Relaxed crystal structures

FeWO4Cl (P4/nmm), relaxed in HSE06+D3:
{"group": "P4/nmm", "origin": 2, "cell": {"a": 6.677, "c": 5.161}, "sites": [["Fe", "2c", 0.25, 0.25, 0.2731], ["W", "2a", 0.75, 0.25, 0], ["O", "8i", 0.25, 0.5366, 0.2014], ["Cl", "2c", 0.25, 0.25, 0.7039]]}

NH4Fe3(SO4)2(OH)6 (C2), relaxed in r2SCAN+U+rVV10:
{"group": "C2", "cell": {"a": 12.242, "b": 7.302, "c": 7.102, "beta": 123.07}, "sites": [["N", "2a", 0, 0, 0], ["H", "4c", 0.0133, 0.6999, 0.6909], ["H", "4c", 0.014, 0.2937, 0.6934], ["H", "4c", 0.0256, 0.9198, 0.9109], ["H", "4c", 0.0763, 0.0812, 0.1092], ["H", "4c", 0.1909, 0.4978, 0.7177], ["Fe", "2b", 0, 0.0007, 0.5], ["Fe", "4c", 0.2493, 0.2476, 0.997], ["S", "4c", 0.1925, 0.4972, 0.3121], ["O", "4c", 0.0708, 0.806, 0.7379], ["O", "4c", 0.0736, 0.1905, 0.7348], ["O", "4c", 0.1075, 0.4953, 0.3983], ["O", "4c", 0.1653, 0.6626, 0.1716], ["O", "4c", 0.1676, 0.3303, 0.1734], ["O", "4c", 0.1687, 0.9984, 0.4974], ["O", "4c", 0.233, 0.4983, 0.8806]]}

NH4FePO4·H2O (Pc), relaxed in r2SCAN+U+rVV10:
{"group": "Pc", "cell": {"a": 4.783, "b": 8.753, "c": 7.186, "beta": 128.32}, "sites": [["N", "2a", 0, 0.0298, 0], ["H", "2a", 0.1129, 0.1113, 0.1294], ["H", "2a", 0.1993, 0.0323, 0.5151], ["H", "2a", 0.3421, 0.2915, 0.8522], ["H", "2a", 0.5227, 0.3069, 0.1232], ["H", "2a", 0.8352, 0.0808, 0.8338], ["H", "2a", 0.8423, 0.0421, 0.5157], ["Fe", "2a", 0.8782, 0.4777, 0.0147], ["P", "2a", 0.4434, 0.3018, 0.513], ["O", "2a", 0.1393, 0.3256, 0.5245], ["O", "2a", 0.3616, 0.3711, 0.2849], ["O", "2a", 0.5257, 0.1306, 0.5294], ["O", "2a", 0.5702, 0.2847, 0.0113], ["O", "2a", 0.7869, 0.3891, 0.7205]]}

NH4MgPO4·H2O (Pc), no spin, relaxed in r2SCAN+U+rVV10:
{"group": "Pc", "cell": {"a": 4.749, "b": 8.728, "c": 7.189, "beta": 129.3}, "sites": [["N", "2a", 0, 0.0263, 0], ["H", "2a", 0.1342, 0.0983, 0.1454], ["H", "2a", 0.1905, 0.0384, 0.5056], ["H", "2a", 0.3424, 0.2973, 0.8461], ["H", "2a", 0.5275, 0.3118, 0.1192], ["H", "2a", 0.8403, 0.0872, 0.841], ["H", "2a", 0.8304, 0.0458, 0.5058], ["Mg", "2a", 0.8774, 0.4806, 0.0134], ["P", "2a", 0.4426, 0.3081, 0.5095], ["O", "2a", 0.1319, 0.3326, 0.5165], ["O", "2a", 0.3629, 0.3838, 0.2844], ["O", "2a", 0.5095, 0.1352, 0.5127], ["O", "2a", 0.5775, 0.2947, 0.0081], ["O", "2a", 0.7953, 0.3891, 0.7249]]}

NH4Fe(SO4)2 (R3), relaxed in r2SCAN+U+rVV10:
{"group": "R3", "cell": {"a": 4.807, "c": 23.637}, "sites": [["N", "3a", 0, 0, 0], ["H", "3a", 0, 0, 0.0432], ["H", "9b", 0.0992, 0.5496, 0.6529], ["Fe", "3a", 0, 0, 0.4927], ["S", "3a", 0, 0, 0.2303], ["S", "3a", 0, 0, 0.7545], ["O", "3a", 0, 0, 0.2922], ["O", "3a", 0, 0, 0.6935], ["O", "9b", 0.0282, 0.6364, 0.8762], ["O", "9b", 0.0566, 0.3629, 0.4432]]}
